Relaxed point defects in ThMoTe2O9 (C2/c)

Each is one defect in a periodic cell, named by the atoms that it adds and removes. Nearby atoms may have rearranged, and its site needn't be the most stable one. Unless it was free, the lattice is the bulk crystal's, which may come from another functional.

N in place of one O atom (Mo8NO71Te16Th8, charge -1), loosely relaxed in r2SCAN:
104
Lattice="-10.7435 -3.5464 0.0319 -6.9082 3.5464 -10.2244 3.8353 -7.0927 -10.2563" pbc="T T T"
O -7.445 -4.691 -19.264
N -13.068 -6.37 -17.983
O -5.741 -2.825 -17.854
O -7.673 -6.189 -17.022
O -8.898 -3.568 -17.035
O -11.32 -8.247 -16.506
O -12.262 -3.851 -16.489
O -10.081 -6.046 -16.272
Mo -5.492 -1.97 -16.319
Th -12.374 -6.014 -15.624
O -3.034 -5.002 -15.351
O -4.038 -2.466 -15.386
O -5.96 -4.628 -15.292
O -6.953 -2.096 -15.348
Th -8.371 -4.644 -15.099
Mo -4.494 -5.128 -14.378
O -10.634 -4.624 -14.371
O -8.438 -6.789 -14.171
O -9.385 -2.439 -14.156
O -4.763 -6.796 -13.932
O -15.508 -3.223 -13.87
O -1.094 -3.548 -13.691
Te -0.537 -6.566 -13.649
O -13.034 -4.441 -13.631
Te -11.306 -3.029 -13.645
Te -8.164 -8.285 -13.113
Te -8.179 -1.204 -13.138
O -7.614 -4.295 -12.754
O -4.266 -4.292 -12.823
Te -3.72 -8.285 -12.434
Te -3.738 -1.141 -12.449
O -9.613 -7.997 -11.92
O -0.078 -7.091 -11.926
Te -11.383 -6.549 -11.943
O -10.861 -3.543 -11.91
O -9.637 -0.942 -11.936
Te -11.344 0.529 -11.938
O -7.18 0.227 -11.679
O -7.13 -6.811 -11.646
O -3.469 -6.787 -11.374
O -14.179 -3.202 -11.359
O -2.532 -2.404 -11.442
Mo -7.391 -5.136 -11.201
O -1.272 -4.598 -11.213
O -12.025 -1.038 -11.159
Mo -7.433 1.906 -11.214
Th -3.52 -4.633 -10.473
Th -14.308 -1.009 -10.416
O -4.841 -9.414 -10.275
O -5.931 -4.63 -10.281
O -5.966 2.359 -10.315
O -8.853 -4.995 -10.245
O -7.893 -2.448 -10.179
O -4.971 -2.068 -10.217
O -8.885 2.048 -10.236
O -7.904 -9.564 -10.126
Th 0.517 -5.985 -9.998
Th -10.299 -2.452 -9.984
Mo -6.331 -9.11 -9.27
O -1.77 -6.034 -9.288
Mo -6.436 -1.926 -9.26
O -12.537 -2.467 -9.236
O 0.364 -3.854 -9.065
O -11.296 -4.669 -9.009
O -10.356 -0.325 -9.035
O -6.474 -7.34 -8.82
O -6.701 -0.251 -8.823
O -3.002 -3.518 -8.561
Te -2.434 -7.625 -8.544
O -4.136 -6.129 -8.505
Te -2.464 -0.513 -8.54
O -13.657 0.007 -8.482
O -4.203 0.94 -8.538
Te -10.097 -5.905 -7.975
Te -10.074 1.177 -7.99
O -6.229 -2.76 -7.705
O -9.546 -2.809 -7.623
Te -5.706 -6.001 -7.431
Te -5.64 1.204 -7.316
Te -2.633 -4.108 -6.83
O -12.766 -3.541 -6.775
O -0.781 -2.611 -6.797
Te -13.245 -0.541 -6.759
O 1.685 -3.843 -6.547
O -9.045 -0.297 -6.517
O -4.485 -4.633 -6.34
O -5.363 -0.317 -6.288
O -3.201 -2.471 -6.085
Mo -9.323 -1.968 -6.071
Th -5.462 -2.456 -5.365
O -6.879 -4.972 -5.053
O -7.867 -2.464 -5.138
O -10.79 -2.086 -5.115
O -9.797 -4.608 -5.041
Th -1.464 -1.115 -4.893
Mo -8.338 -5.093 -4.103
O -3.721 -1.065 -4.15
O -1.575 -3.253 -3.961
O -2.457 1.122 -3.908
O -4.912 -3.547 -3.431
O -6.118 -0.896 -3.4
O -8.113 -4.236 -2.559
O -0.734 -0.78 -2.535
O -6.32 -2.388 -1.182

N in place of one O atom (Mo8NO71Te16Th8, charge +1), loosely relaxed in r2SCAN:
104
Lattice="-10.7435 -3.5464 0.0319 -6.9082 3.5464 -10.2244 3.8353 -7.0927 -10.2563" pbc="T T T"
O -7.457 -4.587 -19.261
Te -6.278 -5.822 -18.269
N -13.211 -5.912 -18.187
O -5.737 -2.712 -17.907
Te -9.519 -7.555 -17.129
O -7.739 -6.116 -17.084
O -8.904 -3.497 -16.979
O -11.459 -8.096 -16.658
O -10.164 -5.936 -16.416
Mo -5.444 -1.85 -16.372
O -12.135 -3.775 -16.266
Th -12.359 -5.983 -15.55
O -3.982 -2.389 -15.464
O -6.872 -1.883 -15.374
O -3.092 -4.973 -15.321
O -6.002 -4.504 -15.269
Th -8.361 -4.725 -15.116
O -8.608 -6.945 -14.506
Mo -4.547 -5.066 -14.351
O -10.549 -4.697 -14.248
O -15.45 -3.266 -13.959
O -9.187 -2.557 -13.993
O -4.854 -6.726 -13.906
Te -0.673 -6.601 -13.69
O -1.101 -3.547 -13.681
O -12.961 -4.423 -13.578
Te -11.21 -3.079 -13.559
Te -8.246 -8.326 -13.331
Te -8.116 -1.159 -13.103
O -4.273 -4.22 -12.805
O -7.478 -5.191 -12.67
Te -3.752 -8.262 -12.466
Te -3.695 -1.17 -12.429
O -9.563 -7.842 -12.011
O -0.18 -7.043 -11.951
Te -11.347 0.564 -11.988
Te -11.325 -6.538 -11.949
O -9.559 -0.883 -11.902
O -10.8 -3.551 -11.813
O -7.005 0.549 -11.528
O -3.465 -6.76 -11.419
O -2.521 -2.402 -11.416
O -14.186 -3.216 -11.345
O -1.243 -4.578 -11.21
O -12.008 -1.017 -11.203
Mo -7.489 2.165 -11.151
Mo -7.253 -5.654 -10.982
O -6.764 -7.387 -10.808
O -4.798 -9.29 -10.607
O 2.756 -6.197 -10.588
Th -3.506 -4.595 -10.493
Th -14.292 -1.033 -10.498
O -5.917 -4.739 -10.257
O -4.988 -2.206 -10.261
O -8.992 2.036 -10.26
O -8.69 -5.297 -10.086
O -7.919 -2.498 -10.128
O -16.817 -0.734 -10.056
Th 0.411 -5.966 -10.025
Th -10.308 -2.339 -9.943
Mo -6.401 -9.188 -9.816
O -1.836 -5.981 -9.256
Mo -6.424 -2.034 -9.257
O -12.559 -2.404 -9.231
O 0.372 -3.822 -9.095
O -11.291 -4.623 -9.03
O -10.401 -0.239 -9.041
O -6.635 -0.354 -8.791
O -2.977 -3.507 -8.556
Te -2.447 -0.483 -8.566
O -13.749 0.08 -8.607
O -4.243 0.984 -8.595
Te -2.488 -7.569 -8.472
O -4.228 -6.234 -8.475
O -6.627 -8.102 -8.285
Te -10.086 -5.874 -8.005
O -6.191 -2.884 -7.712
O -9.583 -2.74 -7.593
Te -5.694 1.172 -7.393
Te -5.594 -5.907 -7.173
Te -2.468 -4.025 -6.847
O -12.761 -3.542 -6.792
O -0.804 -2.644 -6.837
O -8.975 -7.276 -6.591
O -9.152 -0.247 -6.449
O -4.446 -4.633 -6.3
O -5.326 -0.276 -6.297
O -3.188 -2.472 -6.079
Mo -9.366 -1.925 -6.031
Th -5.458 -2.448 -5.382
O -6.869 -4.957 -5.154
O -7.869 -2.416 -5.173
O -9.811 -4.659 -5.054
O -10.815 -2.137 -5.022
Th -1.487 -1.085 -4.884
Mo -8.329 -5.137 -4.167
O -3.753 -1.077 -4.145
O -1.572 -3.251 -3.955
O -2.502 1.072 -3.956
O -4.908 -3.55 -3.471
O -6.134 -0.837 -3.457
O -8.142 -4.301 -2.602
O -0.809 -0.696 -2.559
O -6.318 -2.384 -1.273

N in place of one O atom (Mo8NO71Te16Th8, charge +3), loosely relaxed in r2SCAN:
104
Lattice="-10.7435 -3.5464 0.0319 -6.9082 3.5464 -10.2244 3.8353 -7.0927 -10.2563" pbc="T T T"
O -7.475 -4.538 -19.266
Te -6.31 -5.791 -18.269
N -13.142 -5.869 -18.24
O -5.607 -2.736 -17.999
Te -9.602 -7.506 -17.167
O -7.79 -6.059 -17.114
O -8.952 -3.438 -16.982
O -11.503 -8.052 -16.62
O -10.212 -5.857 -16.478
Mo -5.38 -1.884 -16.441
O -12.254 -3.769 -16.271
O -3.903 -2.463 -15.586
O -6.81 -1.971 -15.458
Th -12.298 -5.912 -15.406
O -5.997 -4.605 -15.253
O -3.153 -5.185 -15.217
Th -8.364 -4.679 -15.16
O -8.702 -6.922 -14.593
Mo -4.606 -5.208 -14.286
O -10.539 -4.65 -14.238
O -15.381 -3.262 -14.02
O -9.181 -2.536 -13.993
O -4.963 -6.874 -13.736
Te -0.622 -6.558 -13.721
O -1.06 -3.555 -13.615
O -12.942 -4.442 -13.519
Te -11.141 -3.019 -13.499
Te -8.254 -8.247 -13.394
Te -8.082 -1.147 -13.074
O -4.318 -4.271 -12.804
O -7.5 -5.235 -12.708
Te -3.696 -8.205 -12.499
Te -3.704 -1.197 -12.422
O -9.542 -7.769 -12.009
O -0.187 -7.003 -11.967
Te -11.328 0.571 -11.965
Te -11.301 -6.523 -11.882
O -9.539 -0.876 -11.893
O -10.723 -3.548 -11.778
O -7.009 0.423 -11.549
O -3.449 -6.755 -11.384
O -2.553 -2.421 -11.396
O -14.219 -3.246 -11.327
O -1.254 -4.562 -11.173
O -11.989 -1.034 -11.219
Mo -7.483 2.052 -11.191
Mo -7.284 -5.676 -11.019
O -4.87 -9.342 -10.757
O -6.766 -7.442 -10.807
O 2.73 -6.206 -10.68
Th -3.536 -4.552 -10.475
Th -14.245 -1.096 -10.524
O -5.959 -4.766 -10.306
O -4.997 -2.252 -10.254
O -8.977 2.005 -10.296
O -8.705 -5.292 -10.129
O -7.915 -2.493 -10.075
O -16.856 -0.733 -10.119
Mo -6.445 -9.224 -10.036
Th 0.313 -5.963 -10.018
Th -10.292 -2.322 -9.893
O -1.895 -5.947 -9.234
O -12.567 -2.393 -9.229
Mo -6.412 -2.031 -9.226
O 0.377 -3.808 -9.096
O -11.286 -4.603 -9.01
O -10.444 -0.205 -9.042
O -6.599 -0.342 -8.767
O -13.907 0.12 -8.638
O -4.235 1.015 -8.564
Te -2.547 -7.54 -8.46
O -4.319 -6.273 -8.454
O -2.991 -3.51 -8.523
Te -2.448 -0.469 -8.536
O -6.527 -8.221 -8.307
Te -10.078 -5.857 -8.005
O -6.164 -2.895 -7.693
O -9.586 -2.695 -7.545
Te -5.698 1.17 -7.373
Te -5.626 -5.816 -7.097
Te -2.437 -4.017 -6.823
O -12.743 -3.515 -6.775
O -0.772 -2.638 -6.823
O -8.902 -7.307 -6.653
O -9.207 -0.204 -6.378
O -5.29 -0.261 -6.281
O -4.4 -4.639 -6.239
O -3.161 -2.463 -6.061
Mo -9.382 -1.889 -5.978
Th -5.441 -2.429 -5.367
O -6.822 -4.896 -5.191
O -9.776 -4.651 -5.062
O -7.87 -2.366 -5.14
O -10.831 -2.135 -4.957
Th -1.463 -1.089 -4.892
Mo -8.288 -5.126 -4.193
O -3.735 -1.063 -4.133
O -1.513 -3.261 -3.956
O -2.489 1.079 -3.933
O -4.879 -3.519 -3.456
O -6.146 -0.785 -3.5
O -8.119 -4.319 -2.613
O -0.789 -0.77 -2.564
O -6.297 -2.368 -1.271

N in place of one O atom (Mo8NO71Te16Th8, atomic moments summing to 0.7 μB), loosely relaxed in r2SCAN:
104
Lattice="-10.7435 -3.5464 0.0319 -6.9082 3.5464 -10.2244 3.8353 -7.0927 -10.2563" pbc="T T T"
O -7.451 -4.682 -19.259
N -13.149 -6.353 -17.972
O -5.711 -2.801 -17.882
O -7.692 -6.193 -17.039
O -8.905 -3.554 -17.027
O -11.367 -8.183 -16.564
O -12.265 -3.855 -16.478
O -10.083 -6.028 -16.291
Mo -5.482 -1.962 -16.329
Th -12.339 -6.001 -15.545
O -4.008 -2.449 -15.42
O -6.937 -2.105 -15.358
O -3.027 -5.006 -15.331
O -5.949 -4.64 -15.303
Th -8.353 -4.643 -15.096
Mo -4.493 -5.143 -14.376
O -10.613 -4.611 -14.362
O -8.443 -6.776 -14.163
O -9.359 -2.428 -14.131
O -4.761 -6.82 -13.931
O -15.484 -3.252 -13.905
Te -0.526 -6.556 -13.658
O -1.067 -3.557 -13.658
O -13.013 -4.462 -13.613
Te -11.264 -3.013 -13.618
Te -8.169 -8.27 -13.106
Te -8.158 -1.182 -13.111
O -4.277 -4.3 -12.825
O -7.613 -4.302 -12.742
Te -3.726 -8.282 -12.473
Te -3.727 -1.178 -12.451
O -9.63 -7.999 -11.919
O -0.09 -7.099 -11.935
Te -11.367 -6.563 -11.904
O -10.825 -3.553 -11.894
O -9.616 -0.926 -11.917
Te -11.357 0.526 -11.926
O -7.152 -6.82 -11.619
O -7.157 0.282 -11.638
O -3.438 -6.785 -11.42
O -14.182 -3.231 -11.363
O -2.538 -2.427 -11.433
Mo -7.403 -5.135 -11.187
O -1.276 -4.613 -11.193
O -12.016 -1.068 -11.179
Mo -7.417 1.961 -11.193
Th -3.531 -4.663 -10.475
Th -14.276 -1.084 -10.448
O -7.903 -9.569 -10.268
O -4.912 -9.229 -10.257
O -5.94 -4.635 -10.275
O -5.945 2.455 -10.286
O -8.864 -4.973 -10.225
O -7.878 -2.442 -10.166
O -4.967 -2.072 -10.213
O -8.874 2.083 -10.221
Th 0.473 -6.006 -10.008
Th -10.281 -2.458 -9.968
Mo -6.419 -9.034 -9.359
O -1.802 -6.041 -9.276
O -12.542 -2.478 -9.237
Mo -6.421 -1.935 -9.247
O 0.368 -3.861 -9.08
O -11.297 -4.677 -9.006
O -10.37 -0.321 -9.044
O -6.731 -7.397 -8.8
O -6.686 -0.257 -8.796
O -2.988 -3.549 -8.553
Te -2.443 -7.64 -8.527
O -4.214 -6.201 -8.54
Te -2.455 -0.529 -8.53
O -13.706 0.012 -8.524
O -4.204 0.929 -8.54
Te -10.089 -5.918 -7.988
Te -10.077 1.171 -7.988
O -6.198 -2.78 -7.697
O -9.544 -2.813 -7.616
Te -5.649 -5.917 -7.323
Te -5.656 1.187 -7.336
Te -2.536 -4.081 -6.829
O -12.755 -3.553 -6.77
O -0.798 -2.643 -6.818
Te -13.274 -0.527 -6.798
O 1.674 -3.83 -6.551
O -9.052 -0.294 -6.524
O -4.451 -4.674 -6.326
O -5.351 -0.3 -6.276
O -3.192 -2.494 -6.069
Mo -9.321 -1.967 -6.067
Th -5.452 -2.446 -5.352
O -6.865 -4.992 -5.105
O -7.861 -2.466 -5.143
O -10.783 -2.091 -5.106
O -9.794 -4.634 -5.045
Th -1.456 -1.103 -4.877
O -3.716 -1.059 -4.157
Mo -8.323 -5.125 -4.133
O -1.543 -3.24 -3.948
O -2.461 1.128 -3.908
O -4.895 -3.547 -3.43
O -6.117 -0.917 -3.423
O -8.097 -4.285 -2.58
O -0.731 -0.762 -2.53
O -6.348 -2.42 -1.198

N in place of one O atom (Mo8NO71Te16Th8, charge +2, atomic moments summing to 0.7 μB), loosely relaxed in r2SCAN:
104
Lattice="-10.7435 -3.5464 0.0319 -6.9082 3.5464 -10.2244 3.8353 -7.0927 -10.2563" pbc="T T T"
O -7.465 -4.555 -19.265
Te -6.291 -5.805 -18.273
N -13.229 -5.903 -18.158
O -5.669 -2.704 -17.945
Te -9.556 -7.526 -17.148
O -7.756 -6.075 -17.094
O -8.934 -3.462 -16.984
O -11.466 -8.076 -16.638
O -10.198 -5.886 -16.467
Mo -5.427 -1.844 -16.394
O -12.205 -3.784 -16.27
Th -12.335 -5.97 -15.464
O -3.968 -2.382 -15.485
O -6.868 -1.907 -15.422
O -3.086 -4.96 -15.304
O -6 -4.522 -15.266
Th -8.369 -4.702 -15.15
O -8.704 -6.941 -14.579
Mo -4.545 -5.071 -14.349
O -10.55 -4.68 -14.248
O -15.421 -3.26 -13.985
O -9.192 -2.557 -13.996
O -4.829 -6.745 -13.893
Te -0.631 -6.577 -13.704
O -1.08 -3.548 -13.63
O -12.953 -4.438 -13.547
Te -11.185 -3.055 -13.538
Te -8.252 -8.26 -13.371
Te -8.107 -1.162 -13.096
O -4.286 -4.213 -12.812
O -7.492 -5.291 -12.703
Te -3.722 -8.216 -12.523
Te -3.703 -1.185 -12.426
O -9.545 -7.796 -12.007
O -0.18 -7.022 -11.954
Te -11.355 0.581 -11.979
Te -11.318 -6.52 -11.899
O -9.547 -0.883 -11.899
O -10.77 -3.548 -11.802
O -6.985 0.449 -11.535
O -3.459 -6.743 -11.429
O -2.537 -2.407 -11.399
O -14.203 -3.231 -11.339
O -1.247 -4.565 -11.18
O -12 -1.022 -11.216
Mo -7.468 2.071 -11.179
Mo -7.279 -5.688 -10.999
O -6.79 -7.435 -10.757
O -4.846 -9.286 -10.604
O 2.739 -6.212 -10.632
Th -3.527 -4.578 -10.489
Th -14.255 -1.075 -10.509
O -5.943 -4.763 -10.312
O -4.994 -2.231 -10.262
O -8.969 1.997 -10.295
O -8.705 -5.268 -10.123
O -7.915 -2.485 -10.102
O -16.836 -0.741 -10.085
Th 0.343 -5.958 -10.01
Mo -6.44 -9.238 -9.925
Th -10.298 -2.325 -9.926
O -1.877 -5.965 -9.248
O -12.561 -2.402 -9.236
Mo -6.416 -2.025 -9.244
O 0.379 -3.807 -9.096
O -11.286 -4.609 -9.023
O -10.433 -0.219 -9.043
O -6.609 -0.339 -8.776
O -13.815 0.094 -8.63
O -4.23 0.993 -8.576
Te -2.524 -7.557 -8.466
O -4.28 -6.26 -8.468
O -2.99 -3.513 -8.545
Te -2.444 -0.476 -8.546
O -6.64 -8.209 -8.28
Te -10.08 -5.855 -8.004
O -6.176 -2.89 -7.71
O -9.583 -2.719 -7.577
Te -5.69 1.173 -7.383
Te -5.609 -5.868 -7.13
Te -2.453 -4.021 -6.842
O -12.745 -3.522 -6.781
O -0.791 -2.632 -6.836
O -8.959 -7.266 -6.608
O -9.167 -0.217 -6.448
O -4.421 -4.643 -6.267
O -5.31 -0.264 -6.284
O -3.175 -2.466 -6.078
Mo -9.365 -1.895 -6.021
Th -5.445 -2.438 -5.38
O -6.848 -4.926 -5.17
O -7.861 -2.376 -5.168
O -9.792 -4.645 -5.059
O -10.809 -2.109 -4.999
Th -1.469 -1.092 -4.889
Mo -8.311 -5.128 -4.177
O -3.732 -1.068 -4.142
O -1.549 -3.259 -3.958
O -2.471 1.061 -3.922
O -4.903 -3.531 -3.466
O -6.118 -0.815 -3.487
O -8.134 -4.309 -2.603
O -0.77 -0.761 -2.562
O -6.322 -2.372 -1.283
